Relaxed crystal structures

Sr2CoIrO6 (P-1), relaxed in r2SCAN+U:
{"group": "P-1", "cell": {"a": 5.558, "b": 5.577, "c": 5.565, "alpha": 59.8, "beta": 61.1, "gamma": 60.28}, "sites": [["Sr", "2i", 0.253, 0.2493, 0.2485], ["Co", "1a", 0, 0, 0], ["Ir", "1h", 0.5, 0.5, 0.5], ["O", "2i", 0.1966, 0.7323, 0.3171], ["O", "2i", 0.285, 0.7167, 0.7658], ["O", "2i", 0.2963, 0.2211, 0.7736]]}

Sr4Co3O9 (Imm2), relaxed in r2SCAN+U:
{"group": "Imm2", "cell": {"a": 5.508, "b": 7.745, "c": 9.542}, "sites": [["Sr", "2a", 0, 0, 0], ["Sr", "2b", 0, 0.5, 0.0502], ["Sr", "4d", 0, 0.2527, 0.6889], ["Co", "2a", 0, 0, 0.3413], ["Co", "4d", 0, 0.3367, 0.3591], ["O", "2b", 0, 0.5, 0.5192], ["O", "4c", 0.2696, 0, 0.7796], ["O", "4d", 0, 0.1968, 0.1999], ["O", "8e", 0.233, 0.2001, 0.4317]]}

Sr4Co3O9 (Cm), relaxed in r2SCAN+U:
{"group": "Cm", "cell": {"a": 12.23, "b": 5.537, "c": 7.702, "beta": 128.82}, "sites": [["Sr", "2a", 0, 0, 0], ["Sr", "2a", 0.0131, 0, 0.517], ["Sr", "2a", 0.3145, 0, 0.5647], ["Sr", "2a", 0.3717, 0, 0.1243], ["Co", "2a", 0.663, 0, 0.9072], ["Co", "2a", 0.6764, 0, 0.2626], ["Co", "2a", 0.6764, 0, 0.5886], ["O", "2a", 0.5181, 0, 0.5788], ["O", "2a", 0.5205, 0, 0.9577], ["O", "2a", 0.8352, 0, 0.5829], ["O", "4b", 0.0979, 0.2676, 0.3435], ["O", "4b", 0.2502, 0.2711, 0.8141], ["O", "4b", 0.2488, 0.2739, 0.1902]]}

Sr2CoIrO6 (P-1), relaxed in r2SCAN+U:
{"group": "P-1", "cell": {"a": 5.544, "b": 5.559, "c": 9.833, "alpha": 85.8, "beta": 73.79, "gamma": 60.24}, "sites": [["Sr", "2i", 0.2505, 0.3784, 0.1145], ["Sr", "2i", 0.4099, 0.8084, 0.3594], ["Co", "1a", 0, 0, 0], ["Co", "1g", 0, 0.5, 0.5], ["Ir", "2i", 0.2037, 0.8707, 0.7327], ["O", "2i", 0.1208, 0.6434, 0.6403], ["O", "2i", 0.1494, 0.1251, 0.5856], ["O", "2i", 0.201, 0.9136, 0.1442], ["O", "2i", 0.2335, 0.6419, 0.9002], ["O", "2i", 0.2542, 0.0946, 0.8586], ["O", "2i", 0.3872, 0.3503, 0.3541]]}

Sr2CoO4 (Cmmm), relaxed in r2SCAN+U:
{"group": "Cmmm", "cell": {"a": 12.342, "b": 5.455, "c": 5.432}, "sites": [["Sr", "4g", 0.3586, 0, 0], ["Sr", "4h", 0.1417, 0, 0.5], ["Co", "2a", 0, 0, 0], ["Co", "2c", 0.5, 0, 0.5], ["O", "8n", 0, 0.2579, 0.2589], ["O", "4g", 0.1543, 0, 0], ["O", "4h", 0.3419, 0, 0.5]]}
